Relaxed crystal structures

NaMg4As3 (R-3m), relaxed in r2SCAN+rVV10:
{"group": "R-3m", "cell": {"a": 4.372, "c": 33.17}, "sites": [["Na", "3b", 0, 0, 0.5], ["Mg", "6c", 0, 0, 0.0952], ["Mg", "6c", 0, 0, 0.3], ["As", "3a", 0, 0, 0], ["As", "6c", 0, 0, 0.223]]}

NaZn2InSe4 (R-3m), relaxed in r2SCAN+rVV10:
{"group": "R-3m", "cell": {"a": 3.978, "c": 40.609}, "sites": [["Na", "3b", 0, 0, 0.5], ["In", "3a", 0, 0, 0], ["Zn", "6c", 0, 0, 0.2371], ["Se", "6c", 0, 0, 0.2969], ["Se", "6c", 0, 0, 0.1188]]}

NaZn2InS4 (R-3m), relaxed in r2SCAN+rVV10:
{"group": "R-3m", "cell": {"a": 3.797, "c": 38.697}, "sites": [["Na", "3b", 0, 0, 0.5], ["In", "3a", 0, 0, 0], ["Zn", "6c", 0, 0, 0.2372], ["S", "6c", 0, 0, 0.2969], ["S", "6c", 0, 0, 0.1184]]}

NaZn2AlSe4 (R-3m), relaxed in r2SCAN+rVV10:
{"group": "R-3m", "cell": {"a": 3.858, "c": 40.251}, "sites": [["Na", "3b", 0, 0, 0.5], ["Al", "3a", 0, 0, 0], ["Zn", "6c", 0, 0, 0.2401], ["Se", "6c", 0, 0, 0.3004], ["Se", "6c", 0, 0, 0.1178]]}

NaZn2GaSe4 (R-3m), relaxed in r2SCAN+rVV10:
{"group": "R-3m", "cell": {"a": 3.881, "c": 40.276}, "sites": [["Na", "3b", 0, 0, 0.5], ["Ga", "3a", 0, 0, 0], ["Zn", "6c", 0, 0, 0.2396], ["Se", "6c", 0, 0, 0.2998], ["Se", "6c", 0, 0, 0.1179]]}

NaYZn2Se4 (R-3m), relaxed in r2SCAN+rVV10:
{"group": "R-3m", "cell": {"a": 4.035, "c": 41.006}, "sites": [["Na", "3b", 0, 0, 0.5], ["Y", "3a", 0, 0, 0], ["Zn", "6c", 0, 0, 0.2353], ["Se", "6c", 0, 0, 0.2945], ["Se", "6c", 0, 0, 0.1196]]}

NaTlZn2S4 (R-3m), relaxed in r2SCAN:
{"group": "R-3m", "cell": {"a": 3.857, "c": 39.136}, "sites": [["Na", "3b", 0, 0, 0.5], ["Tl", "3a", 0, 0, 0], ["Zn", "6c", 0, 0, 0.2363], ["S", "6c", 0, 0, 0.2955], ["S", "6c", 0, 0, 0.1186]]}

NaZn2InTe4 (R-3m), relaxed in r2SCAN:
{"group": "R-3m", "cell": {"a": 4.321, "c": 44.084}, "sites": [["Na", "3b", 0, 0, 0.5], ["In", "3a", 0, 0, 0], ["Zn", "6c", 0, 0, 0.2372], ["Te", "6c", 0, 0, 0.2969], ["Te", "6c", 0, 0, 0.1184]]}

NaMg2InSe4 (R-3m), relaxed in r2SCAN+rVV10:
{"group": "R-3m", "cell": {"a": 4.063, "c": 41.704}, "sites": [["Na", "3b", 0, 0, 0.5], ["In", "3a", 0, 0, 0], ["Mg", "6c", 0, 0, 0.2369], ["Se", "6c", 0, 0, 0.2984], ["Se", "6c", 0, 0, 0.1211]]}

NaCd2InS4 (R-3m), relaxed in r2SCAN+rVV10:
{"group": "R-3m", "cell": {"a": 3.944, "c": 40.531}, "sites": [["Na", "3b", 0, 0, 0.5], ["In", "3a", 0, 0, 0], ["Cd", "6c", 0, 0, 0.2379], ["S", "6c", 0, 0, 0.2999], ["S", "6c", 0, 0, 0.1227]]}

NaPt2Se3 (R-3m), relaxed in r2SCAN+rVV10:
{"group": "R-3m", "cell": {"a": 7.359, "c": 17.24}, "sites": [["Na", "6c", 0, 0, 0.2053], ["Pt", "3a", 0, 0, 0], ["Pt", "9e", 0.5, 0, 0], ["Se", "18h", 0.1702, 0.8298, 0.0735]]}
